Crystal record: Mg2Co3As (R-3m)

This crystal was derived from Mg2Ni3As (R-3m; itself a constructed crystal) by replacing Ni by Co.

How was it computed?
We optimised the atoms and lattice with plane-wave r2SCAN in our DFT code, keeping the symmetry. For comparison we relaxed it with the hybrid HSE06 (our DFT code) and PBEsol (our DFT code).

Computing times, on virtual CPUs of a shared AMD EPYC server
Method | k-points | One run
r2SCAN (our DFT code) | 10×10×10 | 1.7 min on 1 CPU
PBEsol (our DFT code) | 10×10×10 | 60 s on 1 CPU
MS-PBEl (VASP) | 10×10×10 | not given
r2SCAN (our DFT code, second run) | 10×10×10 | 78 s on 1 CPU
HSE06 (our DFT code) | 8×8×8 | 66 s on 12 CPUs
PBEsol+DMFT (w2dynamics) | 12×12×12 | not given
One run is the wall time to compute the 6-atom cell from scratch, at fixed geometry with those k-points, plus any analysis of its bands, orbitals and charges, which differs between methods. DMFT's k-points and times are for primitive cells, which can have fewer atoms, and one run covers its bands and all the iterations of its loop.

r2SCAN tends to overstate a metal's moments. HSE06 tends to make a metal's bands too wide and its moments too large, so a GGA is often nearer to measurement. The density of states is a broadened average over interpolated bands, and can be 20% or more from the value at the Fermi level itself. Bulk Mg2Co3As was computed with parallel spins. At its relaxed geometry under PBEsol, one antiparallel start ends within 15 meV per magnetic atom, so the true order is left open. That test may not hold for r2SCAN, which finds much larger moments. A review of the runs doubts the density of states and spin moment per atom from HSE06 (our DFT code), as the run may have ended in a false, metastable or unconverged electronic or spin state.

Where are the atoms?
The crystal is trigonal (R-3m). Its primitive cell in extended XYZ format, in Å:
6
Lattice="2.4867 1.4357 3.7596 -2.4867 1.4357 3.7596 0 -2.8714 3.7596" pbc="T T T"
Mg 0 0 4.252
Mg 0 0 7.027
Co 0 -1.436 1.88
Co 1.243 0.718 1.88
Co -1.243 0.718 1.88
As 0 0 0

What is known of its stability?
At 0 K, r2SCAN finds no imaginary vibration at the zone centre, though HSE06 finds it unstable, with imaginary vibration at the zone centre (down to 260i cm⁻¹).

What does the calculation predict?
Property | r2SCAN | HSE06 | PBEsol
Formation energy (eV/atom) | −0.140 | n/a | −0.203
Spin moment per atom (μB) | 0.40 | 0.74 | 0.33
Volume per atom (Å³) | 13.42 | n/a | 13.13
Bulk modulus (GPa) | n/a | n/a | 142
Density of states at E_F (states/eV per atom) | 0.55 | 0.34 | 0.85

It has no band gap in r2SCAN, and the states at the Fermi level are mainly Co d. It has none in HSE06 either. All-electron LDA in the program FLEUR disagrees on the density of states at E_F, giving 1.08 states/eV per atom. Dynamical mean-field theory (PBEsol+DMFT in w2dynamics; U = 7.3 eV and J = 0.88 eV on Co d; a static U of 2 eV on As p) describes the paramagnet at 600 K. Such results depend on U and J, and some true Mott insulators stay metals. The paramagnet is a Fermi liquid. It has a mass enhancement of 2.0 and no large unscreened d moment.